Relaxed surfaces of BaFe2As2 (I4/mmm)

Miller indices refer to the conventional cell with roughly a = 3.9 Å, c = 12.4 Å. A slab's termination, or an adsorbate's site, needn't be the most stable one. Unless it was free, the lattice is the bulk crystal's, which may come from another functional.

A (001) slab (8 As, 4 Ba and 8 Fe atoms), relaxed in PBEsol:
20
Lattice="5.5228 0 0 0 5.4306 0 0 0 28.455" pbc="T T F"
Ba 0 0 8.242
As 2.761 0 9.763
As 0 2.715 9.764
Fe 1.383 1.355 11.065
Fe 4.14 1.355 11.065
Fe 1.383 4.075 11.065
Fe 4.14 4.075 11.065
As 0 0 12.335
As 2.761 2.715 12.318
Ba 2.762 0 14.234
Ba 0 2.715 14.22
As 0 0 16.137
As 2.761 2.715 16.12
Fe 1.378 1.36 17.39
Fe 4.144 1.36 17.39
Fe 1.378 4.071 17.39
Fe 4.144 4.071 17.39
As 2.761 0 18.691
As 0 2.715 18.692
Ba 2.761 2.715 20.213

A (001) slab (8 As, 4 Ba and 8 Fe atoms), relaxed in PBEsol with the first 8 atoms held:
20
Lattice="5.5228 0 0 0 5.4306 0 0 0 26.5519" pbc="T T F"
Fe 1.381 1.358 11.064
Fe 4.142 1.358 11.064
Fe 1.381 4.073 11.064
Fe 4.142 4.073 11.064
As 0 0 12.324
As 2.761 2.715 12.324
Ba 2.761 0 14.227
Ba 0 2.715 14.227
Ba 0 0 8.21
Ba 2.761 2.715 8.21
As 2.761 0 9.786
As 0 2.715 9.786
As 0 0 16.092
As 2.761 2.715 16.092
Fe 1.381 1.358 17.322
Fe 4.142 1.358 17.322
Fe 1.381 4.073 17.322
Fe 4.142 4.073 17.322
As 2.761 0 18.541
As 0 2.715 18.541

A (103) slab (16 As, 8 Ba and 16 Fe atoms), relaxed in PBEsol:
40
Lattice="7.7455 0 0 1.8386 8.5892 0 0 0 25.7841" pbc="T T F"
Fe 1.89 2.192 8.239
Fe 5.763 2.192 8.239
As 3.835 8.507 8.434
As 7.707 8.507 8.434
As 3.82 3.352 8.645
As 7.692 3.352 8.645
Ba 1.897 6.017 8.692
Ba 5.77 6.017 8.692
Fe 3.93 1.021 9.322
Fe 7.803 1.021 9.322
Fe 3.847 8.299 10.747
Fe 7.72 8.299 10.747
As 3.873 6.066 11.331
As 7.745 6.066 11.331
Ba 1.948 3.355 11.458
Ba 5.821 3.355 11.458
As 3.947 0.637 11.608
As 7.82 0.637 11.608
Fe 1.937 6.987 12.175
Fe 5.81 6.987 12.175
Fe 3.905 5.688 13.609
Fe 7.778 5.688 13.609
As 3.929 3.449 14.176
As 7.802 3.449 14.176
Ba 2.055 0.731 14.326
Ba 5.928 0.731 14.326
As 1.969 6.609 14.453
As 5.842 6.609 14.453
Fe 1.994 4.376 15.038
Fe 5.867 4.376 15.038
Fe 3.946 3.064 16.462
Fe 7.819 3.064 16.462
As 0.183 0.734 17.139
As 4.056 0.734 17.139
Ba 3.944 6.658 17.092
Ba 7.817 6.658 17.092
As 2.007 4.168 17.35
As 5.88 4.168 17.35
Fe 2.113 1.893 17.545
Fe 5.986 1.893 17.545

A (105) slab (20 As, 10 Ba and 20 Fe atoms), relaxed in PBEsol:
50
Lattice="7.7455 0 0 -2.0993 11.565 0 0 0 26.3929" pbc="T T F"
Ba 0 0.245 8.029
As 2.01 2.494 8.388
As 5.73 2.507 8.384
Fe 1.824 4.745 8.75
Fe 5.702 4.763 8.762
As -0.111 5.805 9.392
As 3.751 5.798 9.422
Fe 0 3.365 9.501
Fe 3.867 3.383 9.547
Ba 1.828 8.383 10.139
Ba 5.704 8.315 10.242
As -0.124 10.944 10.44
As 3.746 10.942 10.439
Fe 5.818 1.702 10.54
Fe 1.947 1.698 10.554
Fe 0.036 0.079 11.544
Fe 3.907 0.067 11.544
As 0.011 2.393 11.61
As 3.885 2.38 11.617
Ba 1.878 5.087 12.127
Ba 5.753 5.08 12.14
Fe -0.09 10.054 12.615
Fe 3.78 10.065 12.618
As -0.064 7.738 12.717
As 3.792 7.744 12.724
As 1.838 10.75 13.677
As 5.727 10.745 13.669
Fe 1.864 8.434 13.778
Fe 5.74 8.424 13.775
Ba 1.996 1.836 14.264
Ba 5.865 1.844 14.254
As -0.012 4.543 14.776
As 3.863 4.532 14.782
Fe 3.837 6.845 14.849
Fe -0.035 6.856 14.849
Fe 1.925 5.225 15.838
Fe 5.801 5.222 15.853
As 1.897 7.543 15.953
As 5.773 7.547 15.954
Ba 3.815 10.175 16.151
Ba -0.054 10.103 16.255
Fe 0.006 3.541 16.847
Fe 3.873 3.559 16.891
As 0.123 1.125 16.968
As 3.983 1.119 17.002
Fe 2.048 2.177 17.644
Fe 5.919 2.157 17.635
As 1.866 4.429 18.004
As 5.886 4.415 18.008
Ba 3.873 6.679 18.364

A (107) slab (28 As, 14 Ba and 28 Fe atoms), relaxed in PBEsol:
70
Lattice="7.7455 0 0 1.7082 14.9571 0 0 0 27.0942" pbc="T T F"
As 3.904 3.249 7.9
As 7.777 3.249 7.9
Fe 3.806 5.445 8.544
Fe 7.679 5.445 8.544
Ba 3.743 12.717 8.825
Ba 7.616 12.717 8.825
Fe 1.975 4.016 9.118
Fe 5.848 4.016 9.118
As 1.862 6.421 9.301
As 5.734 6.421 9.301
As 0.075 0.062 9.492
As 3.948 0.062 9.492
Fe 3.918 2.29 9.951
Fe 7.791 2.29 9.951
Ba 3.806 8.801 10.463
Ba 7.678 8.801 10.463
Fe 2.002 0.524 10.69
Fe 5.875 0.524 10.69
As 1.846 11.382 11.012
As 5.719 11.382 11.012
As 1.982 2.799 11.075
As 5.855 2.799 11.075
Fe 1.812 13.697 11.44
Fe 5.684 13.697 11.44
Ba 3.858 5.361 11.945
Ba 7.731 5.361 11.945
Fe 3.786 11.926 12.198
Fe 7.658 11.926 12.198
As 3.749 14.212 12.597
As 7.622 14.212 12.597
As 1.9 7.903 12.903
As 5.772 7.903 12.903
Fe 1.875 10.213 13.053
Fe 5.748 10.213 13.053
Ba 3.938 1.845 13.547
Ba 7.811 1.845 13.547
Fe 3.836 8.434 14.042
Fe 7.709 8.434 14.042
As 3.812 10.744 14.191
As 7.684 10.744 14.191
As 1.962 4.435 14.497
As 5.835 4.435 14.497
Fe 1.926 6.721 14.897
Fe 5.798 6.721 14.897
Ba 1.853 13.286 15.15
Ba 5.726 13.286 15.15
Fe 3.9 4.95 15.654
Fe 7.772 4.95 15.654
As 2.021 0.891 16.019
As 5.894 0.891 16.019
As 3.865 7.265 16.082
As 7.738 7.265 16.082
Fe 2.001 3.165 16.404
Fe 5.874 3.165 16.404
Ba 1.906 9.846 16.631
Ba 5.779 9.846 16.631
Fe 3.958 1.4 17.143
Fe 7.831 1.4 17.143
As 3.928 3.628 17.602
As 7.801 3.628 17.602
As 3.85 12.225 17.794
As 7.722 12.225 17.794
Fe 3.736 14.631 17.976
Fe 7.609 14.631 17.976
Ba 1.968 5.93 18.269
Ba 5.841 5.93 18.269
Fe 1.906 13.202 18.55
Fe 5.778 13.202 18.55
As 0.099 0.441 19.195
As 3.972 0.441 19.195
